Relaxed structures from a DFT study of the 180° domain wall on (21-30) in wurtzite Al0.417Ga0.583N

They can include metastable forms and reference structures, such as a clean host or a free molecule. Learned potentials proposed many of the starting structures, and made any amorphous part.

The alloy with the wall at one place (Al45Ga63N108), relaxed in r2SCAN+rVV10:
216
Lattice="10.1981 0 0 0 8.3193 0 0.0029 2.9665 27.8876" pbc="T T T"
N 2.752 0.225 0.342
N 7.864 0.239 0.389
Al 4.656 0.257 0.37
Al 9.765 0.254 0.377
N 0.158 1.97 0.734
N 5.223 2.002 0.716
Ga 7.217 1.991 0.74
Ga 2.14 1.98 0.753
N 2.784 5.598 1.435
Al 4.693 5.593 1.416
Ga 9.762 5.607 1.443
N 7.783 5.562 1.459
N 0.174 7.402 1.706
Ga 2.113 7.368 1.727
N 5.245 7.369 1.689
Ga 7.185 7.367 1.733
Al 4.675 2.618 2.408
Ga 9.742 2.616 2.43
N 2.784 2.589 2.466
N 7.794 2.636 2.469
N 5.293 4.38 2.725
N 0.194 4.398 2.783
Ga 2.13 4.391 2.771
Al 7.185 4.392 2.78
Ga 4.643 7.99 3.443
N 2.691 7.984 3.49
N 7.814 8.022 3.459
Ga 9.765 7.986 3.463
N 0.241 1.449 3.812
Al 2.134 1.434 3.808
Al 7.191 1.445 3.809
N 5.297 1.479 3.792
N 2.718 5.04 4.503
Ga 4.665 4.979 4.481
N 7.788 4.952 4.487
Ga 9.746 4.995 4.511
Al 2.1 6.787 4.824
N 5.284 6.78 4.811
Ga 7.22 6.784 4.828
N 0.198 6.792 4.865
N 2.787 2.016 5.474
Al 4.687 2.031 5.5
N 7.779 2.026 5.507
Ga 9.737 2.021 5.522
N 0.17 3.809 5.913
Ga 2.122 3.8 5.866
N 5.3 3.783 5.888
Al 7.205 3.794 5.867
N 2.714 7.358 6.51
Ga 4.656 7.373 6.542
N 7.862 7.414 6.554
Al 9.759 7.366 6.551
N 5.314 0.855 6.841
N 0.164 0.796 6.89
Ga 2.11 0.843 6.869
Al 7.212 0.843 6.872
N 2.78 4.363 7.602
Al 4.675 4.392 7.568
N 7.851 4.361 7.557
Al 9.751 4.399 7.587
N 0.151 6.164 7.88
Ga 2.109 6.163 7.909
N 5.248 6.154 7.937
Ga 7.206 6.173 7.904
Ga 4.669 1.445 8.582
Ga 9.748 1.448 8.609
N 2.714 1.476 8.6
N 7.794 1.463 8.557
Al 2.103 3.225 8.939
N 5.331 3.244 8.913
Al 7.224 3.22 8.934
N 0.2 3.263 8.952
Al 4.649 6.769 9.622
N 7.832 6.775 9.633
Ga 9.767 6.764 9.637
N 2.747 6.75 9.651
N 5.255 8.52 9.954
N 0.16 8.571 10.013
Ga 2.108 8.557 9.963
Ga 7.203 8.574 9.963
N 2.702 3.834 10.619
Ga 4.658 3.814 10.645
N 7.86 3.765 10.634
Al 9.764 3.808 10.654
N 0.196 5.558 11.039
Al 2.099 5.583 10.987
N 5.272 5.624 10.977
Ga 7.213 5.569 11.006
N 2.729 9.158 11.687
Ga 4.667 9.157 11.693
N 7.855 9.193 11.688
Al 9.748 9.154 11.695
N 0.135 2.601 11.99
Ga 2.082 2.623 12.003
N 5.341 2.626 12.018
Al 7.233 2.625 12.012
N 2.717 6.172 12.666
Ga 4.656 6.189 12.728
N 7.865 6.157 12.747
Al 9.758 6.184 12.718
N 0.129 7.962 13.056
Ga 2.083 7.957 13.06
N 5.282 7.981 13.111
Ga 7.217 7.963 13.056
N 2.746 3.202 13.725
N 7.79 3.247 13.718
Ga 9.737 3.221 13.749
Ga 4.681 3.211 13.759
N 0.158 5.013 14.043
Ga 2.134 4.979 14.046
N 5.296 5.001 14.097
Al 7.211 4.994 14.062
N 2.78 8.556 14.746
N 7.865 8.592 14.749
Al 9.76 8.585 14.742
Al 4.685 8.578 14.785
N 0.165 1.985 15.09
Ga 2.145 1.996 15.091
N 5.239 1.995 15.15
Ga 7.219 2.02 15.1
N 2.245 5.546 15.899
Ga 0.262 5.608 15.884
Al 5.374 5.598 15.888
N 7.286 5.579 15.852
Ga 2.836 7.321 16.229
N 4.83 7.35 16.222
Ga 7.899 7.345 16.232
N 9.884 7.391 16.187
Ga 0.252 2.621 16.924
Al 5.365 2.63 16.92
N 2.235 2.659 16.909
N 7.279 2.601 16.958
Al 2.866 4.382 17.22
N 4.764 4.397 17.223
Ga 7.905 4.392 17.232
N 9.833 4.404 17.236
Ga 0.277 7.979 17.913
N 2.214 7.969 17.924
Al 5.391 7.967 17.904
N 7.28 8.011 17.932
N 4.783 9.726 18.219
Ga 2.844 9.761 18.263
Al 7.92 9.751 18.266
N 9.815 9.762 18.308
N 2.266 4.95 18.931
Al 5.356 4.995 18.937
Ga 0.312 4.984 18.959
N 7.248 4.991 18.963
Ga 2.867 6.764 19.292
N 4.827 6.784 19.283
Ga 7.904 6.781 19.309
N 9.847 6.766 19.282
Al 0.272 10.341 19.985
Ga 5.394 10.341 19.963
N 7.34 10.301 19.977
N 2.172 10.375 19.987
Al 2.817 3.798 20.325
N 4.719 3.823 20.28
Ga 7.943 3.798 20.325
N 9.897 3.778 20.354
Ga 0.265 7.372 21.009
N 2.204 7.368 21.002
Al 5.402 7.371 20.994
N 7.302 7.39 21.066
N 4.78 9.115 21.333
N 9.827 9.18 21.325
Ga 2.836 9.162 21.353
Al 7.927 9.155 21.353
Al 0.279 4.393 22.041
N 2.186 4.359 22.027
Ga 5.385 4.401 22.019
N 7.337 4.412 22.067
N 4.78 6.214 22.343
N 9.827 6.137 22.363
Ga 2.836 6.168 22.378
Al 7.928 6.179 22.379
N 7.341 9.794 23.032
Ga 0.286 9.767 23.06
N 2.241 9.759 23.104
Ga 5.382 9.754 23.069
Al 2.808 3.214 23.402
N 4.699 3.224 23.395
Al 7.95 3.226 23.395
N 9.851 3.257 23.419
N 7.346 6.738 24.083
Ga 0.275 6.763 24.088
N 2.226 6.814 24.101
Ga 5.393 6.783 24.098
Al 2.843 8.565 24.433
Ga 7.926 8.56 24.42
N 9.862 8.562 24.438
N 4.739 8.573 24.477
Al 0.284 3.802 25.122
N 2.186 3.77 25.105
Ga 5.384 3.795 25.125
N 7.329 3.83 25.071
N 9.821 5.536 25.453
Ga 2.835 5.571 25.465
N 4.77 5.591 25.503
Al 7.929 5.575 25.453
N 2.25 9.179 26.121
N 7.242 9.163 26.137
Ga 0.308 9.174 26.165
Al 5.36 9.159 26.172
Al 2.832 10.929 26.442
Ga 7.917 10.93 26.434
N 4.754 10.902 26.482
N 9.908 10.97 26.475
N 7.279 6.167 27.107
Ga 0.239 6.198 27.153
N 2.209 6.196 27.165
Al 5.371 6.202 27.171
Ga 7.867 7.943 27.49
Ga 2.839 7.954 27.487
N 4.832 7.954 27.514
N 9.841 7.968 27.498
